Relaxed structures from a DFT study of the N vacancy at the threading edge (a-type) dislocation in AlN (P63mc)

They can include metastable forms and reference structures, such as a clean host or a free molecule. Learned potentials proposed many of the starting structures, and made any amorphous part.

The defect in the dipole's cell (Al340N339, charge +1), relaxed in r2SCAN:
679
Lattice="26.4386 0 -0.0002 1.6211 26.9622 -0.0001 0 0 9.9566" pbc="T T T"
Al 20.938 19.043 -0.001
Al 23.448 19.021 0.001
Al 20.376 21.892 0.014
Al 23.941 21.864 0.007
N 8.98 9.062 1.82
N 22.19 16.232 1.838
N 18.92 0.206 1.898
N 22.189 0.179 1.897
N 15.623 0.342 1.899
N 25.482 0.262 1.897
N 2.368 0.421 1.896
N 12.298 0.537 1.899
N 5.696 0.586 1.898
N 8.997 0.648 1.9
N 20.569 2.832 1.893
N 23.809 2.845 1.893
N 0.641 2.94 1.895
N 17.323 2.904 1.895
N 3.958 3.103 1.897
N 14.033 3.059 1.898
N 7.323 3.301 1.9
N 10.68 3.279 1.901
N 19.006 5.522 1.891
N 22.189 5.488 1.889
N 25.381 5.532 1.891
N 15.802 5.636 1.896
N 2.168 5.656 1.896
N 12.527 5.843 1.904
N 5.464 5.872 1.904
N 8.981 6.248 1.93
N 20.658 8.191 1.881
N 23.725 8.192 1.881
N 17.613 8.285 1.882
N 26.778 8.29 1.881
N 3.335 8.479 1.879
N 14.624 8.465 1.88
N 11.75 8.738 1.857
N 6.205 8.765 1.855
N 22.191 10.886 1.871
N 19.209 10.955 1.873
N 25.176 10.953 1.873
N 1.681 11.143 1.877
N 16.269 11.143 1.877
N 4.585 11.389 1.873
N 13.366 11.377 1.872
N 7.483 11.63 1.86
N 10.476 11.623 1.859
N 20.716 13.609 1.862
N 23.665 13.603 1.862
N 17.806 13.818 1.873
N 26.579 13.808 1.873
N 3.051 14.045 1.878
N 14.897 14.045 1.876
N 5.982 14.25 1.877
N 11.971 14.246 1.874
N 8.977 14.319 1.875
N 19.332 16.474 1.865
N 25.05 16.454 1.864
N 1.509 16.706 1.878
N 16.433 16.719 1.877
N 4.459 16.893 1.881
N 13.487 16.899 1.879
N 7.462 16.992 1.901
N 10.487 16.992 1.882
N 20.906 19.132 1.853
N 23.481 19.116 1.853
N 18.074 19.375 1.875
N 26.3 19.351 1.874
N 2.839 19.522 1.885
N 15.1 19.542 1.882
N 5.89 19.635 1.904
N 12.052 19.645 1.888
N 8.973 19.678 1.905
N 23.935 21.834 1.905
N 20.399 21.855 1.905
N 27.321 22.046 1.898
N 17.031 22.087 1.899
N 4.156 22.208 1.896
N 13.779 22.244 1.895
N 7.374 22.304 1.894
N 10.571 22.316 1.895
N 22.17 24.471 1.902
N 25.496 24.54 1.901
N 18.844 24.587 1.902
N 2.399 24.715 1.897
N 15.514 24.788 1.899
N 5.705 24.873 1.896
N 12.232 24.926 1.897
N 8.976 24.955 1.897
Al 7.442 18.773 2.404
Al 22.187 20.66 2.372
Al 25.715 21.084 2.449
Al 18.934 2.015 2.473
Al 22.189 1.986 2.473
Al 15.653 2.149 2.474
Al 25.459 2.065 2.474
Al 2.328 2.219 2.474
Al 12.328 2.349 2.475
Al 5.668 2.396 2.474
Al 8.999 2.468 2.474
Al 20.589 4.631 2.475
Al 23.792 4.643 2.475
Al 0.579 4.735 2.476
Al 17.381 4.703 2.476
Al 3.853 4.894 2.478
Al 14.131 4.856 2.479
Al 7.222 5.099 2.495
Al 10.791 5.072 2.501
Al 19.105 7.318 2.478
Al 22.191 7.283 2.477
Al 25.282 7.327 2.478
Al 1.908 7.447 2.481
Al 16.051 7.43 2.481
Al 4.901 7.636 2.483
Al 13.062 7.614 2.483
Al 7.718 7.939 2.49
Al 10.229 7.917 2.488
Al 20.681 9.98 2.476
Al 23.701 9.98 2.476
Al 17.685 10.079 2.477
Al 26.702 10.082 2.478
Al 3.213 10.274 2.477
Al 14.74 10.264 2.476
Al 6.113 10.535 2.474
Al 11.841 10.516 2.473
Al 8.979 10.758 2.473
Al 19.209 12.737 2.474
Al 22.189 12.661 2.472
Al 25.171 12.732 2.474
Al 1.661 12.936 2.475
Al 16.286 12.939 2.474
Al 4.572 13.171 2.477
Al 13.377 13.165 2.475
Al 7.495 13.374 2.481
Al 10.463 13.37 2.478
Al 20.702 15.37 2.47
Al 23.672 15.362 2.47
Al 17.813 15.61 2.472
Al 26.567 15.595 2.473
Al 3.031 15.833 2.477
Al 14.911 15.839 2.475
Al 5.973 16.014 2.48
Al 11.972 16.017 2.479
Al 8.987 16.08 2.481
Al 22.187 17.961 2.451
Al 24.957 18.234 2.465
Al 19.42 18.26 2.465
Al 1.397 18.498 2.475
Al 16.538 18.514 2.475
Al 4.382 18.671 2.477
Al 13.555 18.684 2.477
Al 10.517 18.767 2.478
Al 18.628 21.114 2.451
Al 2.567 21.297 2.468
Al 15.356 21.319 2.469
Al 5.789 21.433 2.472
Al 12.159 21.433 2.474
Al 8.976 21.478 2.473
Al 23.843 23.636 2.464
Al 20.488 23.657 2.464
Al 27.208 23.834 2.47
Al 17.134 23.879 2.47
Al 4.085 24.002 2.471
Al 13.844 24.039 2.473
Al 7.356 24.105 2.473
Al 10.598 24.116 2.473
Al 22.17 26.293 2.47
Al 18.871 26.4 2.471
Al 25.468 26.35 2.471
Al 2.357 26.512 2.473
Al 15.548 26.593 2.472
Al 5.682 26.675 2.472
Al 12.25 26.734 2.473
Al 8.978 26.763 2.473
N 7.687 7.849 4.342
N 10.261 7.832 4.342
N 8.977 10.734 4.33
N 20.69 15.341 4.345
N 23.685 15.334 4.344
N 22.188 17.901 4.308
N 19.416 18.225 4.346
N 24.967 18.198 4.343
N 18.932 2.034 4.385
N 22.191 2.005 4.384
N 25.463 2.087 4.383
N 2.331 2.245 4.385
N 15.649 2.172 4.387
N 5.672 2.421 4.39
N 12.32 2.374 4.391
N 8.997 2.49 4.391
N 20.591 4.643 4.379
N 17.384 4.716 4.381
N 23.793 4.657 4.378
N 0.576 4.752 4.38
N 3.849 4.915 4.385
N 14.132 4.874 4.386
N 7.234 5.129 4.393
N 10.766 5.108 4.393
N 19.109 7.316 4.37
N 22.192 7.284 4.37
N 25.278 7.327 4.37
N 1.894 7.44 4.368
N 16.064 7.42 4.369
N 4.869 7.612 4.362
N 13.092 7.588 4.364
N 20.678 9.97 4.364
N 23.704 9.972 4.364
N 17.678 10.064 4.365
N 26.71 10.069 4.365
N 14.733 10.244 4.366
N 3.22 10.257 4.366
N 6.117 10.511 4.355
N 11.835 10.491 4.356
N 22.189 12.646 4.356
N 19.195 12.717 4.359
N 25.187 12.714 4.358
N 1.679 12.918 4.365
N 16.269 12.918 4.364
N 13.36 13.146 4.364
N 4.589 13.157 4.365
N 7.502 13.364 4.357
N 10.45 13.358 4.356
N 17.799 15.587 4.36
N 26.584 15.574 4.36
N 3.051 15.82 4.368
N 14.895 15.821 4.367
N 5.991 16.018 4.368
N 11.954 16.009 4.367
N 8.975 16.087 4.367
N 1.404 18.483 4.369
N 16.539 18.498 4.369
N 4.411 18.667 4.376
N 13.545 18.676 4.374
N 10.488 18.766 4.376
N 22.189 20.715 4.42
N 18.636 21.12 4.394
N 25.708 21.09 4.394
N 2.568 21.303 4.388
N 15.36 21.325 4.387
N 5.798 21.422 4.383
N 12.153 21.436 4.384
N 8.965 21.465 4.382
N 20.486 23.683 4.391
N 23.844 23.659 4.39
N 17.13 23.901 4.388
N 27.212 23.857 4.387
N 4.092 24.017 4.385
N 7.358 24.114 4.385
N 10.593 24.125 4.384
N 13.839 24.055 4.386
N 22.169 26.313 4.389
N 18.866 26.423 4.389
N 25.472 26.373 4.387
N 2.362 26.539 4.385
N 15.541 26.617 4.388
N 5.687 26.698 4.386
N 8.978 26.781 4.386
N 12.245 26.753 4.387
Al 12.54 5.849 4.939
Al 5.448 5.879 4.938
Al 8.98 6.301 4.86
Al 8.98 9 4.941
Al 18.917 0.232 4.962
Al 22.189 0.205 4.962
Al 25.483 0.294 4.961
Al 15.619 0.371 4.962
Al 2.369 0.456 4.962
Al 5.698 0.617 4.961
Al 12.297 0.565 4.96
Al 8.997 0.673 4.96
Al 17.324 2.925 4.961
Al 20.569 2.852 4.961
Al 23.809 2.868 4.961
Al 0.64 2.967 4.96
Al 3.957 3.132 4.958
Al 14.034 3.084 4.958
Al 7.324 3.329 4.952
Al 10.679 3.307 4.952
Al 19.011 5.532 4.96
Al 22.189 5.499 4.96
Al 25.376 5.545 4.959
Al 15.813 5.644 4.956
Al 2.156 5.667 4.955
Al 20.659 8.188 4.963
Al 23.724 8.189 4.963
Al 17.616 8.276 4.964
Al 26.774 8.283 4.963
Al 14.632 8.446 4.964
Al 3.327 8.461 4.964
Al 6.208 8.726 4.955
Al 11.748 8.701 4.955
Al 19.202 10.939 4.965
Al 22.19 10.874 4.964
Al 25.181 10.937 4.965
Al 1.688 11.121 4.965
Al 16.261 11.12 4.964
Al 13.357 11.349 4.963
Al 4.594 11.36 4.965
Al 7.493 11.594 4.963
Al 10.467 11.589 4.962
Al 20.708 13.587 4.964
Al 23.671 13.581 4.964
Al 17.794 13.794 4.962
Al 26.588 13.783 4.964
Al 3.059 14.018 4.967
Al 14.886 14.019 4.965
Al 5.99 14.216 4.972
Al 11.963 14.221 4.968
Al 8.98 14.289 4.971
Al 22.188 16.2 4.959
Al 19.328 16.443 4.961
Al 25.051 16.423 4.961
Al 1.509 16.682 4.968
Al 16.43 16.695 4.966
Al 4.454 16.871 4.98
Al 7.464 16.928 4.99
Al 13.487 16.879 4.97
Al 10.495 16.976 4.98
Al 20.939 19.043 4.977
Al 23.449 19.021 4.979
Al 18.106 19.348 4.973
Al 26.265 19.326 4.972
Al 2.815 19.518 4.976
Al 15.118 19.532 4.972
Al 12.067 19.646 4.975
Al 5.855 19.657 4.986
Al 9.007 19.703 4.987
Al 20.376 21.892 4.992
Al 23.941 21.864 4.986
Al 17.038 22.107 4.969
Al 27.308 22.07 4.97
Al 4.139 22.234 4.972
Al 7.373 22.332 4.976
Al 10.585 22.338 4.971
Al 13.789 22.26 4.968
Al 22.168 24.497 4.964
Al 18.839 24.615 4.965
Al 25.496 24.57 4.964
Al 2.396 24.749 4.965
Al 15.515 24.814 4.964
Al 5.705 24.905 4.965
Al 8.978 24.983 4.965
Al 12.235 24.95 4.964
N 11.75 8.739 6.835
N 6.205 8.765 6.833
N 8.98 9.062 6.798
N 22.191 10.886 6.85
N 7.483 11.631 6.838
N 10.475 11.624 6.837
N 20.716 13.609 6.84
N 23.665 13.603 6.84
N 22.19 16.232 6.817
N 19.332 16.474 6.844
N 25.051 16.454 6.842
N 20.907 19.132 6.832
N 23.482 19.116 6.831
N 18.92 0.206 6.876
N 22.189 0.179 6.875
N 15.623 0.342 6.877
N 25.482 0.262 6.875
N 2.369 0.421 6.875
N 12.298 0.537 6.878
N 5.696 0.586 6.877
N 8.996 0.648 6.878
N 20.569 2.832 6.872
N 23.809 2.845 6.872
N 0.641 2.94 6.873
N 17.323 2.904 6.874
N 3.958 3.103 6.875
N 14.033 3.059 6.876
N 7.323 3.301 6.878
N 10.68 3.279 6.879
N 19.006 5.522 6.869
N 22.189 5.488 6.867
N 25.381 5.533 6.869
N 15.802 5.636 6.874
N 2.168 5.656 6.874
N 12.527 5.843 6.883
N 5.464 5.872 6.883
N 8.981 6.249 6.908
N 20.658 8.191 6.859
N 23.725 8.192 6.859
N 17.613 8.285 6.86
N 26.778 8.29 6.86
N 3.335 8.479 6.857
N 14.624 8.465 6.858
N 19.209 10.955 6.852
N 25.176 10.953 6.851
N 1.681 11.144 6.855
N 16.269 11.143 6.855
N 4.585 11.39 6.851
N 13.366 11.377 6.85
N 17.806 13.818 6.851
N 26.579 13.808 6.851
N 3.051 14.045 6.856
N 14.896 14.045 6.854
N 11.97 14.247 6.852
N 5.982 14.252 6.854
N 8.976 14.322 6.852
N 1.51 16.706 6.856
N 16.433 16.719 6.855
N 4.459 16.893 6.862
N 13.487 16.899 6.857
N 7.463 17 6.855
N 10.487 16.992 6.862
N 18.074 19.375 6.853
N 26.301 19.351 6.852
N 2.841 19.521 6.86
N 15.099 19.542 6.86
N 5.899 19.63 6.857
N 12.05 19.644 6.863
N 8.965 19.672 6.859
N 23.935 21.834 6.883
N 20.399 21.855 6.884
N 27.322 22.046 6.876
N 17.031 22.087 6.877
N 4.157 22.206 6.872
N 13.778 22.244 6.873
N 7.374 22.304 6.874
N 10.57 22.314 6.872
N 22.17 24.471 6.881
N 25.497 24.54 6.88
N 18.844 24.587 6.881
N 2.4 24.714 6.875
N 15.514 24.788 6.877
N 5.706 24.872 6.874
N 12.231 24.925 6.875
N 8.975 24.955 6.875
Al 20.702 15.37 7.448
Al 23.672 15.362 7.448
Al 22.188 17.961 7.429
Al 24.957 18.234 7.443
Al 19.42 18.26 7.444
Al 22.187 20.66 7.35
Al 18.628 21.114 7.43
Al 25.715 21.083 7.428
Al 2.567 21.297 7.448
Al 15.356 21.319 7.447
Al 23.843 23.636 7.442
Al 20.488 23.657 7.442
Al 27.208 23.834 7.448
Al 17.134 23.879 7.448
Al 22.17 26.293 7.449
Al 18.871 26.4 7.45
Al 25.468 26.35 7.449
Al 18.934 2.015 7.452
Al 22.189 1.986 7.452
Al 15.653 2.149 7.452
Al 25.459 2.065 7.452
Al 2.328 2.219 7.453
Al 12.328 2.349 7.453
Al 5.668 2.396 7.453
Al 8.999 2.468 7.453
Al 20.589 4.631 7.453
Al 23.792 4.643 7.453
Al 0.579 4.735 7.454
Al 17.381 4.703 7.454
Al 3.853 4.894 7.457
Al 14.131 4.856 7.457
Al 7.222 5.099 7.474
Al 10.791 5.072 7.48
Al 19.105 7.318 7.456
Al 22.191 7.283 7.455
Al 25.282 7.327 7.456
Al 1.908 7.447 7.459
Al 16.05 7.43 7.459
Al 4.902 7.636 7.461
Al 13.062 7.614 7.461
Al 7.718 7.939 7.468
Al 10.229 7.918 7.466
Al 20.681 9.98 7.454
Al 23.701 9.98 7.454
Al 17.685 10.079 7.456
Al 26.702 10.082 7.456
Al 3.214 10.274 7.456
Al 14.74 10.265 7.455
Al 6.113 10.535 7.453
Al 11.84 10.517 7.452
Al 8.979 10.759 7.451
Al 19.209 12.737 7.452
Al 22.189 12.661 7.451
Al 25.172 12.732 7.453
Al 1.661 12.936 7.454
Al 16.286 12.939 7.453
Al 4.573 13.171 7.457
Al 13.377 13.165 7.454
Al 7.495 13.375 7.461
Al 10.462 13.371 7.459
Al 17.813 15.61 7.451
Al 26.567 15.595 7.452
Al 3.031 15.832 7.458
Al 14.911 15.839 7.454
Al 5.976 16.016 7.467
Al 11.972 16.017 7.46
Al 8.985 16.082 7.467
Al 1.398 18.498 7.455
Al 16.537 18.514 7.454
Al 4.385 18.673 7.461
Al 13.554 18.684 7.457
Al 7.442 18.772 7.472
Al 10.515 18.769 7.463
Al 5.79 21.429 7.457
Al 12.158 21.432 7.455
Al 8.976 21.474 7.459
Al 4.086 24.001 7.452
Al 13.844 24.039 7.452
Al 7.356 24.105 7.454
Al 10.598 24.115 7.454
Al 2.357 26.512 7.451
Al 15.548 26.593 7.451
Al 5.682 26.674 7.451
Al 12.25 26.733 7.451
Al 8.978 26.762 7.451
N 19.109 7.316 9.348
N 22.192 7.284 9.348
N 25.278 7.327 9.348
N 1.894 7.44 9.347
N 16.064 7.42 9.347
N 4.869 7.612 9.34
N 13.092 7.588 9.342
N 7.687 7.848 9.32
N 10.261 7.832 9.32
N 20.678 9.97 9.342
N 23.704 9.972 9.342
N 17.678 10.064 9.343
N 26.71 10.069 9.343
N 14.733 10.244 9.344
N 3.221 10.257 9.344
N 6.117 10.511 9.333
N 11.834 10.491 9.334
N 8.977 10.733 9.309
N 22.189 12.646 9.334
N 19.195 12.717 9.337
N 25.187 12.714 9.337
N 1.679 12.918 9.343
N 16.269 12.918 9.343
N 13.36 13.146 9.343
N 4.59 13.156 9.344
N 7.502 13.361 9.336
N 10.45 13.357 9.335
N 20.69 15.341 9.323
N 23.685 15.334 9.323
N 17.799 15.587 9.338
N 26.584 15.574 9.338
N 3.049 15.82 9.348
N 14.896 15.821 9.345
N 11.956 16.008 9.346
N 8.972 16.08 9.35
N 22.187 17.901 9.287
N 19.416 18.225 9.324
N 24.964 18.198 9.322
N 1.398 18.484 9.348
N 16.54 18.498 9.348
N 18.932 2.034 9.363
N 22.19 2.005 9.362
N 25.462 2.088 9.361
N 2.331 2.245 9.363
N 15.649 2.172 9.365
N 5.672 2.421 9.368
N 12.32 2.374 9.369
N 8.997 2.489 9.369
N 20.591 4.643 9.357
N 17.384 4.716 9.359
N 23.793 4.657 9.357
N 0.576 4.752 9.358
N 3.849 4.915 9.363
N 14.132 4.874 9.365
N 7.234 5.129 9.371
N 10.766 5.108 9.372
N 5.994 16.012 9.351
N 4.394 18.674 9.357
N 13.55 18.677 9.353
N 7.442 18.77 9.369
N 10.503 18.773 9.357
N 22.188 20.715 9.398
N 18.637 21.12 9.373
N 25.707 21.091 9.373
N 2.564 21.305 9.367
N 15.361 21.326 9.365
N 5.788 21.424 9.365
N 12.157 21.438 9.363
N 8.976 21.469 9.364
N 20.486 23.683 9.369
N 23.844 23.66 9.368
N 17.13 23.901 9.366
N 27.211 23.857 9.365
N 4.089 24.019 9.364
N 7.358 24.114 9.364
N 10.596 24.126 9.363
N 13.84 24.056 9.364
N 22.169 26.313 9.367
N 18.866 26.423 9.367
N 25.471 26.374 9.365
N 2.362 26.539 9.364
N 15.541 26.618 9.367
N 5.686 26.698 9.365
N 8.978 26.781 9.365
N 12.245 26.753 9.366
Al 8.98 6.301 9.838
Al 18.917 0.232 9.94
Al 22.189 0.205 9.94
Al 25.483 0.294 9.94
Al 15.619 0.371 9.94
Al 2.369 0.456 9.94
Al 5.698 0.616 9.939
Al 12.297 0.565 9.939
Al 8.997 0.672 9.938
Al 17.324 2.925 9.939
Al 20.569 2.852 9.94
Al 23.809 2.868 9.939
Al 0.64 2.967 9.938
Al 3.957 3.131 9.936
Al 14.034 3.084 9.937
Al 7.323 3.329 9.93
Al 10.679 3.307 9.93
Al 19.011 5.532 9.938
Al 22.189 5.499 9.939
Al 25.376 5.545 9.937
Al 15.813 5.644 9.934
Al 2.156 5.667 9.933
Al 12.54 5.849 9.917
Al 5.448 5.879 9.916
Al 20.659 8.188 9.941
Al 23.724 8.189 9.941
Al 17.616 8.276 9.942
Al 26.774 8.283 9.942
Al 14.632 8.446 9.942
Al 3.326 8.461 9.942
Al 6.208 8.725 9.933
Al 11.748 8.701 9.933
Al 8.98 9 9.919
Al 19.202 10.939 9.943
Al 22.19 10.874 9.942
Al 25.181 10.937 9.943
Al 1.688 11.122 9.943
Al 16.261 11.12 9.942
Al 13.357 11.35 9.941
Al 4.595 11.361 9.943
Al 7.493 11.594 9.941
Al 10.466 11.589 9.94
Al 20.708 13.587 9.942
Al 23.671 13.582 9.942
Al 17.794 13.794 9.941
Al 26.589 13.784 9.942
Al 3.06 14.019 9.945
Al 14.885 14.02 9.943
Al 5.991 14.221 9.948
Al 11.962 14.221 9.946
Al 8.979 14.294 9.947
Al 22.188 16.2 9.937
Al 19.328 16.443 9.939
Al 25.051 16.423 9.94
Al 1.508 16.684 9.946
Al 16.431 16.696 9.944
Al 13.487 16.881 9.948
Al 10.491 16.979 9.95
Al 5.877 19.639 9.949
Al 8.981 19.683 9.949
Al 17.038 22.107 9.947
Al 27.308 22.071 9.948
Al 4.143 22.231 9.947
Al 7.373 22.326 9.946
Al 10.582 22.336 9.947
Al 13.789 22.261 9.946
Al 22.168 24.497 9.943
Al 18.839 24.615 9.943
Al 25.496 24.57 9.943
Al 2.396 24.748 9.943
Al 15.515 24.815 9.942
Al 5.705 24.904 9.943
Al 8.978 24.981 9.943
Al 12.235 24.95 9.942
Al 4.457 16.875 9.95
Al 7.464 16.974 9.95
Al 18.107 19.348 9.951
Al 26.263 19.327 9.951
Al 2.814 19.517 9.952
Al 15.119 19.532 9.95
Al 12.067 19.645 9.951
